Relaxed crystal structures

InTa3Se6 (P-62m), relaxed in r2SCAN+rVV10:
{"group": "P-62m", "cell": {"a": 5.999, "c": 7.995}, "sites": [["In", "1a", 0, 0, 0], ["Ta", "3g", 0.67, 0, 0.5], ["Se", "6i", 0.3354, 0, 0.2928]]}

In2Ta3S6 (P-62m), relaxed in r2SCAN+rVV10:
{"group": "P-62m", "cell": {"a": 5.782, "c": 7.85}, "sites": [["In", "2c", "1/3", "2/3", 0], ["Ta", "3g", 0.6642, 0, 0.5], ["S", "6i", 0.3317, 0, 0.3019]]}

In2Ta3S6 (P-62m), relaxed in r2SCAN+rVV10:
{"group": "P-62m", "cell": {"a": 5.776, "c": 7.948}, "sites": [["In", "2c", "1/3", "2/3", 0], ["Ta", "1b", 0, 0, 0.5], ["Ta", "2d", "1/3", "2/3", 0.5], ["S", "6i", 0.332, 0, 0.3048]]}

InTa2Se4 (Pmm2), relaxed in r2SCAN+rVV10:
{"group": "Pmm2", "cell": {"a": 3.474, "b": 8.181, "c": 6}, "sites": [["In", "1a", 0, 0, 0], ["Ta", "1b", 0, 0.5, 0.013], ["Ta", "1d", 0.5, 0.5, 0.4886], ["Se", "2g", 0, 0.2932, 0.3374], ["Se", "2h", 0.5, 0.3026, 0.831]]}

InTa2WSe6 (P-6), relaxed in r2SCAN+rVV10:
{"group": "P-6", "cell": {"a": 5.914, "c": 8.071}, "sites": [["In", "1a", 0, 0, 0], ["Ta", "1b", 0, 0, 0.5], ["Ta", "1d", "1/3", "2/3", 0.5], ["W", "1f", "2/3", "1/3", 0.5], ["Se", "6l", 0.3394, 0.0044, 0.2949]]}

InTa2WSe6 (P-6), relaxed in r2SCAN:
{"group": "P-6", "cell": {"a": 5.941, "c": 8.263}, "sites": [["In", "1a", 0, 0, 0], ["Ta", "1b", 0, 0, 0.5], ["Ta", "1d", "1/3", "2/3", 0.5], ["W", "1f", "2/3", "1/3", 0.5], ["Se", "6l", 0.339, 0.0045, 0.3004]]}

InHf3Se6 (P-31m), relaxed in r2SCAN+rVV10:
{"group": "P-31m", "cell": {"a": 6.451, "c": 7.927}, "sites": [["In", "1b", 0, 0, 0.5], ["Hf", "1a", 0, 0, 0], ["Hf", "2c", "1/3", "2/3", 0], ["Se", "6k", 0.3347, 0, 0.2007]]}

InHf3S6 (P-31m), relaxed in r2SCAN+rVV10:
{"group": "P-31m", "cell": {"a": 6.22, "c": 7.695}, "sites": [["In", "1b", 0, 0, 0.5], ["Hf", "1a", 0, 0, 0], ["Hf", "2c", "1/3", "2/3", 0], ["S", "6k", 0.3339, 0, 0.1926]]}

HfS2 (P-3m1), no spin, relaxed in r2SCAN+rVV10:
{"group": "P-3m1", "cell": {"a": 3.627, "c": 5.873}, "sites": [["Hf", "1a", 0, 0, 0], ["S", "2d", "1/3", "2/3", 0.2447]]}

InHf2ZrS6 (P-31m), relaxed in r2SCAN+rVV10:
{"group": "P-31m", "cell": {"a": 6.245, "c": 7.676}, "sites": [["In", "1b", 0, 0, 0.5], ["Zr", "1a", 0, 0, 0], ["Hf", "2c", "1/3", "2/3", 0], ["S", "6k", 0.3376, 0, 0.1937]]}

InHf2ZrS6 (Cm), relaxed in r2SCAN+rVV10:
{"group": "Cm", "cell": {"a": 6.249, "b": 3.608, "c": 20.878, "beta": 95.9}, "sites": [["In", "2a", 0, 0, 0], ["Hf", "2a", 0.261, 0, 0.786], ["Hf", "2a", 0.7284, 0, 0.2139], ["Zr", "2a", 0.4941, 0, 0.5], ["S", "2a", 0.0371, 0, 0.1422], ["S", "2a", 0.1365, 0, 0.4289], ["S", "2a", 0.4187, 0, 0.2826], ["S", "2a", 0.5708, 0, 0.7174], ["S", "2a", 0.852, 0, 0.5711], ["S", "2a", 0.9523, 0, 0.8577]]}

InHf2ZrS6 (R-3), relaxed in r2SCAN+rVV10:
{"group": "R-3", "cell": {"a": 6.253, "c": 22.964}, "sites": [["In", "3a", 0, 0, 0], ["Hf", "6c", 0, 0, 0.1695], ["Zr", "3b", 0, 0, 0.5], ["S", "18f", 0.0018, 0.3296, 0.8979]]}
